Relaxed structures from a DFT study of an adlayer of C6H6 on Si/Ti-terminated C54-TiSi2(131) (axes a < b < c)

They can include metastable forms and reference structures, such as a clean host or a free molecule. Learned potentials proposed many of the starting structures, and made any amorphous part.

A slab (C12H12Si80Ti40), relaxed in rev-vdW-DF2 with the first 60 atoms held:
144
Lattice="15.1954 0 0 -5.8496 12.1247 0 0 0 27.5" pbc="T T F"
Si 11.738 0.119 6.04
Si 14.413 0.924 6
Ti 1.853 1.734 6.02
Si 4.489 2.544 6.04
Si 7.165 3.349 6
Ti 9.801 4.159 6.02
Si 12.437 4.969 6.04
Si -0.084 5.774 6
Ti 2.553 6.584 6.02
Si 5.189 7.394 6.04
Si 7.864 8.199 6
Ti 10.5 9.009 6.02
Si -2.059 9.819 6.04
Si 0.616 10.623 6
Ti 3.252 11.434 6.02
Si 3.791 0.17 6.575
Ti 6.427 0.98 6.595
Si 9.063 1.79 6.615
Si 11.738 2.595 6.575
Ti -0.821 3.405 6.595
Si 1.815 4.215 6.615
Si 4.49 5.019 6.575
Ti 7.126 5.83 6.595
Si 9.763 6.64 6.615
Si -2.758 7.444 6.575
Ti -0.122 8.255 6.595
Si 2.514 9.065 6.615
Si 5.189 9.869 6.575
Ti 7.826 10.679 6.595
Si -4.734 11.49 6.615
Si 10.264 0.332 8.302
Ti 12.9 1.142 8.322
Si 0.341 1.952 8.342
Si 3.016 2.757 8.302
Ti 5.652 3.567 8.322
Si 8.288 4.377 8.342
Si 10.963 5.181 8.302
Ti -1.596 5.992 8.322
Si 1.04 6.802 8.342
Si 3.715 7.606 8.302
Ti 6.351 8.417 8.322
Si 8.988 9.227 8.342
Si -3.533 10.031 8.302
Ti -0.897 10.842 8.322
Si 1.74 11.652 8.342
Ti 2.279 0.388 8.898
Si 4.915 1.198 8.918
Si 7.59 2.002 8.878
Ti 10.226 2.812 8.898
Si 12.862 3.623 8.918
Si 0.342 4.427 8.878
Ti 2.978 5.237 8.898
Si 5.614 6.048 8.918
Si 8.289 6.852 8.878
Ti 10.925 7.662 8.898
Si -1.634 8.473 8.918
Si 1.041 9.277 8.878
Ti 3.677 10.087 8.898
Si 6.313 10.898 8.918
Si 8.988 11.702 8.878
Si 14.053 2.147 10.614
Si 6.808 4.58 10.627
Si -0.435 7.012 10.63
Si 7.516 9.445 10.622
Si 0.253 11.856 10.617
Ti 8.717 0.553 10.678
Si 11.355 1.373 10.694
Ti 1.475 2.982 10.666
Si 4.115 3.808 10.694
Ti 9.43 5.408 10.676
Si 12.054 6.221 10.691
Ti 2.186 7.835 10.678
Si 4.815 8.65 10.694
Ti 10.13 10.251 10.676
Si -2.427 11.075 10.677
Ti -1.157 4.627 11.134
Si 3.444 1.452 11.177
Ti 6.061 2.207 11.2
Si 11.386 3.853 11.202
Si 4.144 6.295 11.215
Ti 6.806 7.064 11.16
Si -3.092 8.719 11.166
Ti -0.467 9.487 11.205
Si 4.839 11.147 11.185
Ti 7.462 11.918 11.243
Si 0.723 0.613 11.277
Si 8.701 3.037 11.27
Si 1.466 5.464 11.255
Si 9.382 7.884 11.274
Si 2.122 10.303 11.289
Si 9.974 1.59 12.936
Ti 12.559 2.364 12.88
Si 2.734 4.012 12.928
Ti 5.302 4.805 12.877
Si 10.723 6.385 12.923
Ti -1.974 7.227 12.859
Si 3.481 8.805 12.922
Ti 5.983 9.659 12.876
Si -3.778 11.265 12.894
Ti -1.274 12.093 12.881
Si 7.178 0.752 13.003
Si -0.08 3.185 12.995
Si 7.837 5.59 12.985
Si 0.601 8.009 12.976
Si 8.588 10.44 12.973
Ti 1.947 1.646 13.431
Si 7.171 3.19 13.387
Si 12.694 4.803 13.435
Si -0.064 5.617 13.358
Ti 10.615 8.918 13.428
Ti 3.338 11.338 13.427
Si 14.515 0.802 13.489
Si 4.587 2.423 13.537
Si 5.503 7.226 13.468
Si 7.973 8.069 13.495
Si -1.898 9.663 13.522
Si 0.685 10.492 13.501
Si 5.952 12.111 13.533
Ti 2.571 6.498 13.845
Ti 9.831 4.076 13.855
C 9.608 2.681 15.842
C 8.499 3.559 15.848
H 2.22 4.021 15.849
C 8.7 4.959 15.799
C 2.364 5.101 15.834
C 10.016 5.475 15.838
H 7.846 5.637 15.812
C 1.241 5.96 15.832
C 1.416 7.364 15.788
C 2.722 7.903 15.835
H 0.549 8.025 15.802
H 9.445 1.603 15.857
H 11.774 2.525 15.885
C 10.915 3.2 15.869
C 11.11 4.596 15.911
H 4.532 4.985 15.879
H 0.24 5.539 15.928
C 3.661 5.645 15.866
H 10.175 6.553 15.862
C 3.832 7.044 15.911
H 2.862 8.983 15.859
H 7.493 3.155 15.953
H 12.121 4.998 15.984
H 4.835 7.465 15.988

A slab (C12H12Si80Ti40), relaxed in rev-vdW-DF2 with the first 60 atoms held:
144
Lattice="15.1954 0 0 -5.8496 12.1247 0 0 0 27.5" pbc="T T F"
Si 11.738 0.119 6.04
Si 14.413 0.924 6
Ti 1.853 1.734 6.02
Si 4.489 2.544 6.04
Si 7.165 3.349 6
Ti 9.801 4.159 6.02
Si 12.437 4.969 6.04
Si -0.084 5.774 6
Ti 2.553 6.584 6.02
Si 5.189 7.394 6.04
Si 7.864 8.199 6
Ti 10.5 9.009 6.02
Si -2.059 9.819 6.04
Si 0.616 10.623 6
Ti 3.252 11.434 6.02
Si 3.791 0.17 6.575
Ti 6.427 0.98 6.595
Si 9.063 1.79 6.615
Si 11.738 2.595 6.575
Ti -0.821 3.405 6.595
Si 1.815 4.215 6.615
Si 4.49 5.019 6.575
Ti 7.126 5.83 6.595
Si 9.763 6.64 6.615
Si -2.758 7.444 6.575
Ti -0.122 8.255 6.595
Si 2.514 9.065 6.615
Si 5.189 9.869 6.575
Ti 7.826 10.679 6.595
Si -4.734 11.49 6.615
Si 10.264 0.332 8.302
Ti 12.9 1.142 8.322
Si 0.341 1.952 8.342
Si 3.016 2.757 8.302
Ti 5.652 3.567 8.322
Si 8.288 4.377 8.342
Si 10.963 5.181 8.302
Ti -1.596 5.992 8.322
Si 1.04 6.802 8.342
Si 3.715 7.606 8.302
Ti 6.351 8.417 8.322
Si 8.988 9.227 8.342
Si -3.533 10.031 8.302
Ti -0.897 10.842 8.322
Si 1.74 11.652 8.342
Ti 2.279 0.388 8.898
Si 4.915 1.198 8.918
Si 7.59 2.002 8.878
Ti 10.226 2.812 8.898
Si 12.862 3.623 8.918
Si 0.342 4.427 8.878
Ti 2.978 5.237 8.898
Si 5.614 6.048 8.918
Si 8.289 6.852 8.878
Ti 10.925 7.662 8.898
Si -1.634 8.473 8.918
Si 1.041 9.277 8.878
Ti 3.677 10.087 8.898
Si 6.313 10.898 8.918
Si 8.988 11.702 8.878
Si 14.05 2.156 10.617
Si 6.805 4.572 10.614
Si -0.44 7.005 10.627
Si 7.512 9.437 10.63
Si 0.268 11.87 10.622
Ti 8.732 0.551 10.676
Si 11.37 1.376 10.677
Ti 1.469 2.978 10.678
Si 4.107 3.798 10.694
Ti 9.422 5.406 10.666
Si 12.062 6.232 10.694
Ti 2.182 7.833 10.676
Si 4.806 8.646 10.691
Ti 10.133 10.26 10.678
Si -2.433 11.075 10.694
Ti 6.79 7.052 11.134
Si 3.44 1.447 11.185
Ti 6.064 2.218 11.243
Si 11.391 3.876 11.177
Ti -1.187 4.632 11.2
Si 4.138 6.278 11.201
Si -3.104 8.72 11.214
Ti -0.442 9.489 11.16
Si 4.855 11.144 11.166
Ti 7.481 11.912 11.205
Si 0.724 0.603 11.289
Si 8.67 3.038 11.277
Si 1.453 5.462 11.27
Si 9.413 7.889 11.255
Si 2.134 10.309 11.274
Si 10.019 1.565 12.894
Ti 12.523 2.393 12.881
Si 2.726 4.015 12.936
Ti 5.311 4.789 12.88
Si 10.681 6.437 12.927
Ti -1.946 7.229 12.877
Si 3.475 8.81 12.923
Ti 5.973 9.652 12.859
Si -3.767 11.229 12.922
Ti -1.265 12.084 12.876
Si 7.189 0.74 12.973
Si -0.07 3.177 13.003
Si 7.867 5.61 12.995
Si 0.589 8.015 12.985
Si 8.549 10.434 12.977
Ti 1.94 1.638 13.427
Ti 9.895 4.071 13.431
Si -0.077 5.614 13.387
Si 5.445 7.228 13.435
Si 7.883 8.042 13.358
Ti 3.367 11.343 13.428
Si 14.482 0.793 13.5
Si 4.553 2.411 13.533
Si 7.267 3.227 13.489
Si 12.535 4.848 13.537
Si -1.747 9.651 13.467
Si 0.724 10.494 13.495
Si 6.049 12.088 13.522
Ti 10.519 8.922 13.845
Ti 2.582 6.501 13.855
C 2.357 5.106 15.843
C 1.25 5.986 15.848
H 10.125 6.45 15.847
C 1.452 7.386 15.799
C 10.287 7.528 15.834
C 2.769 7.9 15.838
H 0.599 8.065 15.812
C 9.179 8.405 15.833
C 9.378 9.806 15.787
C -4.502 10.322 15.835
H 8.522 10.482 15.802
H 2.192 4.029 15.858
H 4.523 4.947 15.885
C 3.665 5.624 15.87
C 3.862 7.02 15.911
H -2.743 7.374 15.878
C -3.602 8.049 15.866
H 8.171 8.002 15.928
H 2.93 8.978 15.862
C -3.408 9.445 15.912
H -4.344 11.4 15.861
H 0.242 5.584 15.953
H 4.873 7.421 15.985
H -2.398 9.848 15.992

A slab (C12H12Si80Ti40), relaxed in rev-vdW-DF2 with the first 60 atoms held:
144
Lattice="15.1954 0 0 -5.8496 12.1247 0 0 0 27.5" pbc="T T F"
Si 11.738 0.119 6.04
Si 14.413 0.924 6
Ti 1.853 1.734 6.02
Si 4.489 2.544 6.04
Si 7.165 3.349 6
Ti 9.801 4.159 6.02
Si 12.437 4.969 6.04
Si -0.084 5.774 6
Ti 2.553 6.584 6.02
Si 5.189 7.394 6.04
Si 7.864 8.199 6
Ti 10.5 9.009 6.02
Si -2.059 9.819 6.04
Si 0.616 10.623 6
Ti 3.252 11.434 6.02
Si 3.791 0.17 6.575
Ti 6.427 0.98 6.595
Si 9.063 1.79 6.615
Si 11.738 2.595 6.575
Ti -0.821 3.405 6.595
Si 1.815 4.215 6.615
Si 4.49 5.019 6.575
Ti 7.126 5.83 6.595
Si 9.763 6.64 6.615
Si -2.758 7.444 6.575
Ti -0.122 8.255 6.595
Si 2.514 9.065 6.615
Si 5.189 9.869 6.575
Ti 7.826 10.679 6.595
Si -4.734 11.49 6.615
Si 10.264 0.332 8.302
Ti 12.9 1.142 8.322
Si 0.341 1.952 8.342
Si 3.016 2.757 8.302
Ti 5.652 3.567 8.322
Si 8.288 4.377 8.342
Si 10.963 5.181 8.302
Ti -1.596 5.992 8.322
Si 1.04 6.802 8.342
Si 3.715 7.606 8.302
Ti 6.351 8.417 8.322
Si 8.988 9.227 8.342
Si -3.533 10.031 8.302
Ti -0.897 10.842 8.322
Si 1.74 11.652 8.342
Ti 2.279 0.388 8.898
Si 4.915 1.198 8.918
Si 7.59 2.002 8.878
Ti 10.226 2.812 8.898
Si 12.862 3.623 8.918
Si 0.342 4.427 8.878
Ti 2.978 5.237 8.898
Si 5.614 6.048 8.918
Si 8.289 6.852 8.878
Ti 10.925 7.662 8.898
Si -1.634 8.473 8.918
Si 1.041 9.277 8.878
Ti 3.677 10.087 8.898
Si 6.313 10.898 8.918
Si 8.988 11.702 8.878
Si 14.051 2.153 10.614
Si 6.805 4.577 10.633
Si -0.452 7.004 10.586
Ti 2.189 7.819 10.65
Si 4.866 8.649 10.631
Si 7.52 9.441 10.617
Si 0.239 11.845 10.61
Ti 8.715 0.555 10.684
Si 11.344 1.373 10.706
Ti 1.476 2.982 10.68
Si 4.111 3.808 10.706
Ti 9.425 5.405 10.681
Si 12.045 6.218 10.694
Ti 10.123 10.253 10.676
Si -2.434 11.069 10.689
Si 3.445 1.448 11.166
Ti 6.069 2.197 11.198
Si 11.379 3.848 11.195
Ti -1.159 4.628 11.164
Si 4.165 6.308 11.212
Ti 6.802 7.061 11.193
Si -3.112 8.717 11.18
Si 4.845 11.151 11.186
Ti 7.463 11.92 11.215
Si 0.72 0.615 11.267
Si 8.704 3.03 11.29
Si 1.435 5.464 11.267
Si 9.376 7.881 11.271
Ti -0.463 9.467 11.296
Si 2.114 10.295 11.305
Si 3.569 8.792 12.717
Ti 12.555 2.364 12.877
Ti 5.287 4.816 12.891
Si 10.704 6.395 12.936
Ti -1.974 7.22 12.859
Si 0.615 7.879 12.913
Ti 5.993 9.662 12.882
Si -3.805 11.274 12.911
Ti -1.304 12.113 12.875
Si 7.18 0.78 13.044
Si 9.97 1.57 12.97
Si -0.069 3.164 12.971
Si 2.751 4.035 12.966
Si 7.849 5.584 12.986
Si 8.57 10.45 12.966
Ti 1.961 1.658 13.433
Si 7.159 3.2 13.407
Si 12.631 4.809 13.408
Ti 10.585 8.919 13.436
Si 0.652 10.592 13.405
Si 14.497 0.787 13.492
Si 4.625 2.42 13.535
Si -0.09 5.577 13.481
Si 7.957 8.056 13.502
Si -2.017 9.671 13.538
Ti 3.319 11.265 13.469
Si 5.998 12.115 13.525
Ti 2.639 6.584 13.565
Si 5.446 7.228 13.569
Ti 9.837 4.067 13.867
C 1.377 8.291 14.902
C 1.616 9.812 14.977
H 0.347 8.067 15.239
C 3.065 10.184 15.281
C 2.36 7.422 15.577
H 3.188 11.275 15.57
C 8.712 4.968 15.811
C 10.031 5.477 15.845
H 7.861 5.65 15.826
H 0.983 10.229 15.789
H 9.438 1.609 15.883
H 11.772 2.518 15.908
C 9.607 2.686 15.863
C 10.918 3.199 15.888
C 8.504 3.57 15.867
C 11.121 4.594 15.921
H 10.196 6.554 15.866
H 7.494 3.174 15.977
H 12.135 4.99 15.994
H 1.984 6.453 15.954
C 3.852 9.301 16.081
C 3.518 7.971 16.207
H 4.772 9.684 16.528
H 4.163 7.3 16.779

A slab (C18H18Si80Ti40), relaxed in rev-vdW-DF2 with the first 60 atoms held:
156
Lattice="15.1954 0 0 -5.8496 12.1247 0 0 0 27.5" pbc="T T F"
Si 11.738 0.119 6.04
Si 14.413 0.924 6
Ti 1.853 1.734 6.02
Si 4.489 2.544 6.04
Si 7.165 3.349 6
Ti 9.801 4.159 6.02
Si 12.437 4.969 6.04
Si -0.084 5.774 6
Ti 2.553 6.584 6.02
Si 5.189 7.394 6.04
Si 7.864 8.199 6
Ti 10.5 9.009 6.02
Si -2.059 9.819 6.04
Si 0.616 10.623 6
Ti 3.252 11.434 6.02
Si 3.791 0.17 6.575
Ti 6.427 0.98 6.595
Si 9.063 1.79 6.615
Si 11.738 2.595 6.575
Ti -0.821 3.405 6.595
Si 1.815 4.215 6.615
Si 4.49 5.019 6.575
Ti 7.126 5.83 6.595
Si 9.763 6.64 6.615
Si -2.758 7.444 6.575
Ti -0.122 8.255 6.595
Si 2.514 9.065 6.615
Si 5.189 9.869 6.575
Ti 7.826 10.679 6.595
Si -4.734 11.49 6.615
Si 10.264 0.332 8.302
Ti 12.9 1.142 8.322
Si 0.341 1.952 8.342
Si 3.016 2.757 8.302
Ti 5.652 3.567 8.322
Si 8.288 4.377 8.342
Si 10.963 5.181 8.302
Ti -1.596 5.992 8.322
Si 1.04 6.802 8.342
Si 3.715 7.606 8.302
Ti 6.351 8.417 8.322
Si 8.988 9.227 8.342
Si -3.533 10.031 8.302
Ti -0.897 10.842 8.322
Si 1.74 11.652 8.342
Ti 2.279 0.388 8.898
Si 4.915 1.198 8.918
Si 7.59 2.002 8.878
Ti 10.226 2.812 8.898
Si 12.862 3.623 8.918
Si 0.342 4.427 8.878
Ti 2.978 5.237 8.898
Si 5.614 6.048 8.918
Si 8.289 6.852 8.878
Ti 10.925 7.662 8.898
Si -1.634 8.473 8.918
Si 1.041 9.277 8.878
Ti 3.677 10.087 8.898
Si 6.313 10.898 8.918
Si 8.988 11.702 8.878
Si 14.064 2.162 10.631
Si 6.816 4.588 10.619
Si -0.439 7.005 10.61
Si 7.507 9.422 10.623
Si 0.259 11.855 10.628
Ti 8.731 0.56 10.677
Si 11.356 1.371 10.693
Ti 1.486 2.985 10.678
Si 4.115 3.797 10.691
Ti 9.43 5.399 10.667
Si 12.072 6.224 10.671
Ti 2.171 7.827 10.678
Si 4.807 8.651 10.694
Ti 10.12 10.261 10.669
Si -2.44 11.081 10.701
Ti 7.493 11.9 11.142
Si 3.447 1.444 11.214
Ti 6.106 2.213 11.164
Si 11.403 3.869 11.169
Ti -1.166 4.639 11.207
Si 4.142 6.296 11.179
Ti 6.758 7.06 11.213
Si -3.114 8.729 11.194
Ti -0.481 9.48 11.189
Si 4.838 11.132 11.202
Si 0.772 0.612 11.268
Si 8.683 3.033 11.28
Si 1.426 5.452 11.289
Si 9.386 7.888 11.267
Si 2.155 10.312 11.271
Si 10.026 1.538 12.925
Ti 12.523 2.376 12.861
Si 2.786 3.955 12.916
Ti 5.283 4.808 12.871
Si 10.717 6.414 12.855
Ti -1.961 7.235 12.859
Si 3.437 8.862 12.933
Ti 6.008 9.644 12.878
Si -3.813 11.267 12.945
Ti -1.248 12.074 12.879
Si 7.136 0.739 12.986
Si -0.1 3.166 12.976
Si 7.882 5.592 12.973
Si 0.629 8.026 13.007
Si 8.573 10.46 13.015
Si 14.437 0.772 13.364
Ti 9.91 4.077 13.432
Ti 2.65 6.489 13.422
Si 7.937 8.052 13.406
Si 0.628 10.461 13.385
Si 6.154 12.076 13.446
Si 4.801 2.371 13.472
Si 7.272 3.223 13.505
Si 12.6 4.812 13.518
Si -0.005 5.652 13.51
Si 5.284 7.264 13.544
Ti 10.589 8.895 13.525
Si -1.915 9.68 13.515
Ti 1.867 1.661 13.856
Ti 3.279 11.352 13.856
C 7.982 0.097 15.797
C 9.291 0.63 15.839
H 7.118 0.763 15.806
C 0.504 1.238 15.848
C 0.742 2.629 15.769
C 2.073 3.108 15.81
H -0.093 3.33 15.768
H 2.262 4.181 15.816
H -3.836 9.467 15.84
C 3.069 9.955 15.84
C 1.95 10.819 15.843
H 3.749 0.113 15.93
C 1.587 0.332 15.875
C 2.909 0.812 15.902
H 14.679 0.865 15.94
H 9.436 1.711 15.857
C 3.142 2.202 15.916
H -2.802 7.222 15.938
H 2.921 8.875 15.851
H 5.237 9.828 15.877
H 0.948 10.402 15.945
C 4.37 10.492 15.869
H -4.464 11.389 15.904
C 4.546 11.891 15.912
H 11.402 0.182 15.981
H 4.162 2.58 15.991
C 10.725 8.596 16.062
C 11.329 7.332 16.159
H 8.89 9.735 16.289
C 9.36 8.75 16.355
H 11.051 5.252 16.65
C 10.572 6.23 16.562
C 8.607 7.639 16.748
C 9.213 6.387 16.852
H 7.541 7.749 16.955
H 8.618 5.523 17.156

A slab (C18H18Si80Ti40), relaxed in rev-vdW-DF2 with the first 60 atoms held:
156
Lattice="15.1954 0 0 -5.8496 12.1247 0 0 0 27.5" pbc="T T F"
Si 11.738 0.119 6.04
Si 14.413 0.924 6
Ti 1.853 1.734 6.02
Si 4.489 2.544 6.04
Si 7.165 3.349 6
Ti 9.801 4.159 6.02
Si 12.437 4.969 6.04
Si -0.084 5.774 6
Ti 2.553 6.584 6.02
Si 5.189 7.394 6.04
Si 7.864 8.199 6
Ti 10.5 9.009 6.02
Si -2.059 9.819 6.04
Si 0.616 10.623 6
Ti 3.252 11.434 6.02
Si 3.791 0.17 6.575
Ti 6.427 0.98 6.595
Si 9.063 1.79 6.615
Si 11.738 2.595 6.575
Ti -0.821 3.405 6.595
Si 1.815 4.215 6.615
Si 4.49 5.019 6.575
Ti 7.126 5.83 6.595
Si 9.763 6.64 6.615
Si -2.758 7.444 6.575
Ti -0.122 8.255 6.595
Si 2.514 9.065 6.615
Si 5.189 9.869 6.575
Ti 7.826 10.679 6.595
Si -4.734 11.49 6.615
Si 10.264 0.332 8.302
Ti 12.9 1.142 8.322
Si 0.341 1.952 8.342
Si 3.016 2.757 8.302
Ti 5.652 3.567 8.322
Si 8.288 4.377 8.342
Si 10.963 5.181 8.302
Ti -1.596 5.992 8.322
Si 1.04 6.802 8.342
Si 3.715 7.606 8.302
Ti 6.351 8.417 8.322
Si 8.988 9.227 8.342
Si -3.533 10.031 8.302
Ti -0.897 10.842 8.322
Si 1.74 11.652 8.342
Ti 2.279 0.388 8.898
Si 4.915 1.198 8.918
Si 7.59 2.002 8.878
Ti 10.226 2.812 8.898
Si 12.862 3.623 8.918
Si 0.342 4.427 8.878
Ti 2.978 5.237 8.898
Si 5.614 6.048 8.918
Si 8.289 6.852 8.878
Ti 10.925 7.662 8.898
Si -1.634 8.473 8.918
Si 1.041 9.277 8.878
Ti 3.677 10.087 8.898
Si 6.313 10.898 8.918
Si 8.988 11.702 8.878
Si 14.064 2.162 10.631
Si 6.816 4.588 10.619
Si -0.439 7.005 10.61
Si 7.507 9.423 10.623
Si 0.259 11.855 10.628
Ti 8.731 0.56 10.677
Si 11.356 1.371 10.693
Ti 1.486 2.985 10.678
Si 4.115 3.797 10.691
Ti 9.43 5.398 10.667
Si 12.072 6.223 10.671
Ti 2.171 7.827 10.678
Si 4.806 8.651 10.694
Ti 10.12 10.261 10.669
Si -2.44 11.081 10.701
Ti 7.493 11.9 11.142
Si 3.447 1.444 11.214
Ti 6.106 2.213 11.164
Si 11.403 3.869 11.169
Ti -1.166 4.639 11.208
Si 4.142 6.296 11.179
Ti 6.758 7.06 11.213
Si -3.114 8.729 11.194
Ti -0.481 9.48 11.19
Si 4.838 11.132 11.202
Si 0.772 0.612 11.268
Si 8.683 3.033 11.28
Si 1.426 5.452 11.289
Si 9.385 7.888 11.266
Si 2.155 10.312 11.271
Si 10.026 1.538 12.925
Ti 12.523 2.376 12.861
Si 2.786 3.955 12.916
Ti 5.283 4.808 12.871
Si 10.718 6.414 12.854
Ti -1.961 7.235 12.859
Si 3.436 8.862 12.933
Ti 6.008 9.643 12.878
Si -3.813 11.267 12.945
Ti -1.248 12.073 12.879
Si 7.136 0.739 12.986
Si -0.1 3.165 12.976
Si 7.882 5.591 12.972
Si 0.629 8.026 13.007
Si 8.573 10.46 13.015
Si 14.437 0.772 13.365
Ti 9.91 4.077 13.431
Ti 2.65 6.489 13.422
Si 7.937 8.051 13.406
Si 0.628 10.461 13.385
Si 6.154 12.075 13.446
Si 4.802 2.371 13.472
Si 7.273 3.223 13.505
Si 12.599 4.812 13.518
Si -0.005 5.652 13.51
Si 5.284 7.264 13.543
Ti 10.589 8.895 13.524
Si -1.915 9.679 13.515
Ti 1.868 1.661 13.856
Ti 3.28 11.351 13.856
C 7.984 0.098 15.797
C 9.295 0.629 15.839
H 7.123 0.767 15.806
C 0.507 1.234 15.848
C 0.74 2.626 15.769
C 2.07 3.109 15.81
H -0.097 3.325 15.769
H 2.256 4.183 15.815
H -3.831 9.46 15.843
C 3.066 9.954 15.839
C 1.949 10.821 15.843
H 3.755 0.119 15.929
C 1.593 0.331 15.875
C 2.913 0.815 15.901
H 14.683 0.858 15.94
H 9.442 1.709 15.857
C 3.142 2.207 15.915
H -2.836 7.197 15.932
H 2.915 8.874 15.85
H 5.234 9.822 15.876
H 0.946 10.406 15.945
C 4.368 10.488 15.869
H -4.454 11.387 15.904
C 4.548 11.886 15.912
H 11.405 0.175 15.981
H 4.161 2.587 15.99
C 10.715 8.599 16.062
C 11.297 7.325 16.153
H 8.899 9.768 16.295
C 9.353 8.775 16.357
H 10.984 5.247 16.637
C 10.521 6.234 16.552
C 8.581 7.676 16.747
C 9.166 6.412 16.845
H 7.518 7.804 16.956
H 8.555 5.559 17.146

A slab (C18H18Si80Ti40), relaxed in rev-vdW-DF2 with the first 60 atoms held:
156
Lattice="15.1954 0 0 -5.8496 12.1247 0 0 0 27.5" pbc="T T F"
Si 11.738 0.119 6.04
Si 14.413 0.924 6
Ti 1.853 1.734 6.02
Si 4.489 2.544 6.04
Si 7.165 3.349 6
Ti 9.801 4.159 6.02
Si 12.437 4.969 6.04
Si -0.084 5.774 6
Ti 2.553 6.584 6.02
Si 5.189 7.394 6.04
Si 7.864 8.199 6
Ti 10.5 9.009 6.02
Si -2.059 9.819 6.04
Si 0.616 10.623 6
Ti 3.252 11.434 6.02
Si 3.791 0.17 6.575
Ti 6.427 0.98 6.595
Si 9.063 1.79 6.615
Si 11.738 2.595 6.575
Ti -0.821 3.405 6.595
Si 1.815 4.215 6.615
Si 4.49 5.019 6.575
Ti 7.126 5.83 6.595
Si 9.763 6.64 6.615
Si -2.758 7.444 6.575
Ti -0.122 8.255 6.595
Si 2.514 9.065 6.615
Si 5.189 9.869 6.575
Ti 7.826 10.679 6.595
Si -4.734 11.49 6.615
Si 10.264 0.332 8.302
Ti 12.9 1.142 8.322
Si 0.341 1.952 8.342
Si 3.016 2.757 8.302
Ti 5.652 3.567 8.322
Si 8.288 4.377 8.342
Si 10.963 5.181 8.302
Ti -1.596 5.992 8.322
Si 1.04 6.802 8.342
Si 3.715 7.606 8.302
Ti 6.351 8.417 8.322
Si 8.988 9.227 8.342
Si -3.533 10.031 8.302
Ti -0.897 10.842 8.322
Si 1.74 11.652 8.342
Ti 2.279 0.388 8.898
Si 4.915 1.198 8.918
Si 7.59 2.002 8.878
Ti 10.226 2.812 8.898
Si 12.862 3.623 8.918
Si 0.342 4.427 8.878
Ti 2.978 5.237 8.898
Si 5.614 6.048 8.918
Si 8.289 6.852 8.878
Ti 10.925 7.662 8.898
Si -1.634 8.473 8.918
Si 1.041 9.277 8.878
Ti 3.677 10.087 8.898
Si 6.313 10.898 8.918
Si 8.988 11.702 8.878
Si 14.053 2.156 10.622
Si 6.816 4.582 10.633
Si -0.448 7.012 10.583
Ti 2.19 7.812 10.649
Si 4.865 8.643 10.624
Si 7.517 9.436 10.614
Si 0.245 11.841 10.608
Ti 8.72 0.555 10.676
Si 11.343 1.376 10.706
Ti 1.482 2.989 10.684
Si 4.102 3.799 10.714
Ti 9.43 5.409 10.674
Si 12.049 6.221 10.694
Ti 10.116 10.259 10.673
Si -2.441 11.071 10.708
Si 3.437 1.434 11.205
Ti 6.093 2.198 11.152
Si 11.386 3.859 11.193
Ti -1.15 4.636 11.164
Si 4.167 6.3 11.208
Ti 6.802 7.061 11.186
Si -3.122 8.725 11.192
Si 4.844 11.147 11.177
Ti 7.46 11.911 11.179
Si 0.752 0.616 11.259
Si 8.721 3.031 11.274
Si 1.434 5.457 11.279
Si 9.378 7.88 11.269
Ti -0.475 9.475 11.322
Si 2.117 10.292 11.294
Si 3.573 8.783 12.702
Ti 12.544 2.372 12.867
Ti 5.293 4.799 12.877
Si 10.71 6.387 12.931
Ti -1.977 7.226 12.863
Si 0.618 7.884 12.925
Ti 5.986 9.657 12.877
Si -3.842 11.294 12.936
Ti -1.272 12.091 12.894
Si 9.977 1.563 12.963
Si -0.106 3.16 12.987
Si 2.765 4.009 12.963
Si 7.85 5.593 12.98
Si 8.565 10.466 12.999
Si 7.161 0.795 13.055
Si 14.408 0.758 13.387
Si 7.199 3.21 13.375
Si 12.667 4.801 13.432
Ti 10.563 8.913 13.427
Si 0.695 10.593 13.386
Si 4.752 2.389 13.451
Si -0.078 5.587 13.499
Si 7.948 8.056 13.493
Ti 3.317 11.261 13.462
Si 6.021 12.113 13.528
Ti 2.643 6.582 13.572
Si 5.451 7.21 13.563
Si -2.075 9.69 13.571
Ti 1.879 1.66 13.858
Ti 9.828 4.065 13.86
C 1.4 8.309 14.898
C 1.672 9.828 14.963
H 0.367 8.114 15.243
C 3.126 10.178 15.27
C 2.362 7.421 15.587
H 3.26 11.265 15.57
C 1.668 0.246 15.826
C 0.551 1.112 15.845
C 0.735 2.514 15.807
H -0.127 3.181 15.822
C 8.5 3.537 15.847
C 8.672 4.94 15.798
C 9.976 5.484 15.841
H 7.802 5.599 15.806
H 1.042 10.267 15.766
H -4.33 11.291 15.832
H 3.837 0.116 15.856
H 14.744 0.695 15.947
C 2.97 0.782 15.854
H 9.486 1.601 15.868
C 3.149 2.179 15.913
H 11.794 2.572 15.9
C 9.626 2.681 15.852
C 2.045 3.046 15.85
H 7.501 3.113 15.944
C 10.922 3.23 15.885
H 2.194 4.125 15.884
C 11.088 4.63 15.92
H 10.112 6.565 15.858
H 4.155 2.592 15.987
H 12.091 5.055 15.99
H 1.943 6.497 16.021
C 3.901 9.276 16.064
C 3.537 7.957 16.203
H 4.834 9.64 16.5
H 4.171 7.279 16.779
